Relaxed structures: TaMnNi6

In TaMnNi6, every Ni atom was replaced by Co, Cu, Pd or Pt. Each began in the structure of TaMnNi6, and the atoms and the lattice relaxed within its symmetry.

TaMnNi6 (P4/mmm), spin-polarized, relaxed in rVV10 (our DFT code):
{"group": "P4/mmm", "cell": {"a": 5.16, "c": 3.628}, "sites": [["Mn", "1c", 0.5, 0.5, 0], ["Ni", "2f", 0, 0.5, 0], ["Ni", "4k", 0.2529, 0.2529, 0.5], ["Ta", "1a", 0, 0, 0]]}

TaMnCu6 (P4/mmm), spin-polarized, unstable to distortion according to a learned potential, relaxed in rVV10 (our DFT code) (doubtful):
{"group": "P4/mmm", "cell": {"a": 6.259, "c": 2.734}, "sites": [["Cu", "2f", 0, 0.5, 0], ["Cu", "4k", 0.2612, 0.2612, 0.5], ["Mn", "1c", 0.5, 0.5, 0], ["Ta", "1a", 0, 0, 0]]}

TaMnCu6 (P4/mmm), spin-polarized, unstable to distortion according to a learned potential, relaxed in r2SCAN (our DFT code) (doubtful):
{"group": "P4/mmm", "cell": {"a": 6.145, "c": 2.731}, "sites": [["Cu", "2f", 0, 0.5, 0], ["Cu", "4k", 0.2593, 0.2593, 0.5], ["Mn", "1c", 0.5, 0.5, 0], ["Ta", "1a", 0, 0, 0]]}

TaMnPd6 (P4/mmm), spin-polarized, relaxed in rVV10 (our DFT code) (doubtful):
{"group": "P4/mmm", "cell": {"a": 5.626, "c": 3.957}, "sites": [["Mn", "1c", 0.5, 0.5, 0], ["Pd", "2f", 0, 0.5, 0], ["Pd", "4k", 0.2475, 0.2475, 0.5], ["Ta", "1a", 0, 0, 0]]}

TaMnPt6 (P4/mmm), spin-polarized, relaxed in rVV10 (our DFT code) (doubtful):
{"group": "P4/mmm", "cell": {"a": 5.67, "c": 3.985}, "sites": [["Mn", "1c", 0.5, 0.5, 0], ["Pt", "2f", 0, 0.5, 0], ["Pt", "4k", 0.2477, 0.2477, 0.5], ["Ta", "1a", 0, 0, 0]]}

TaMnPt6 (P4/mmm), spin-polarized, relaxed in r2SCAN (our DFT code) (doubtful):
{"group": "P4/mmm", "cell": {"a": 5.589, "c": 3.923}, "sites": [["Mn", "1c", 0.5, 0.5, 0], ["Pt", "2f", 0, 0.5, 0], ["Pt", "4k", 0.2468, 0.2468, 0.5], ["Ta", "1a", 0, 0, 0]]}

TaMnCu6 (P4/mmm), held on the lattice of TaMnNi6, spin-polarized, relaxed in PBEsol (VASP) (doubtful):
{"group": "P4/mmm", "cell": {"a": 5.06, "c": 3.56}, "sites": [["Cu", "2f", 0, 0.5, 0], ["Cu", "4k", 0.256, 0.256, 0.5], ["Mn", "1c", 0.5, 0.5, 0], ["Ta", "1a", 0, 0, 0]]}

TaMnCu6 (P4/mmm), held on the lattice of TaMnNi6, spin-polarized, relaxed in rVV10 (our DFT code) (doubtful):
{"group": "P4/mmm", "cell": {"a": 5.16, "c": 3.628}, "sites": [["Cu", "2f", 0, 0.5, 0], ["Cu", "4k", 0.2558, 0.2558, 0.5], ["Mn", "1c", 0.5, 0.5, 0], ["Ta", "1a", 0, 0, 0]]}

TaMnCu6 (P4/mmm), held on the lattice of TaMnNi6, spin-polarized, relaxed in r2SCAN (our DFT code) (doubtful):
{"group": "P4/mmm", "cell": {"a": 5.094, "c": 3.578}, "sites": [["Cu", "2f", 0, 0.5, 0], ["Cu", "4k", 0.2544, 0.2544, 0.5], ["Mn", "1c", 0.5, 0.5, 0], ["Ta", "1a", 0, 0, 0]]}
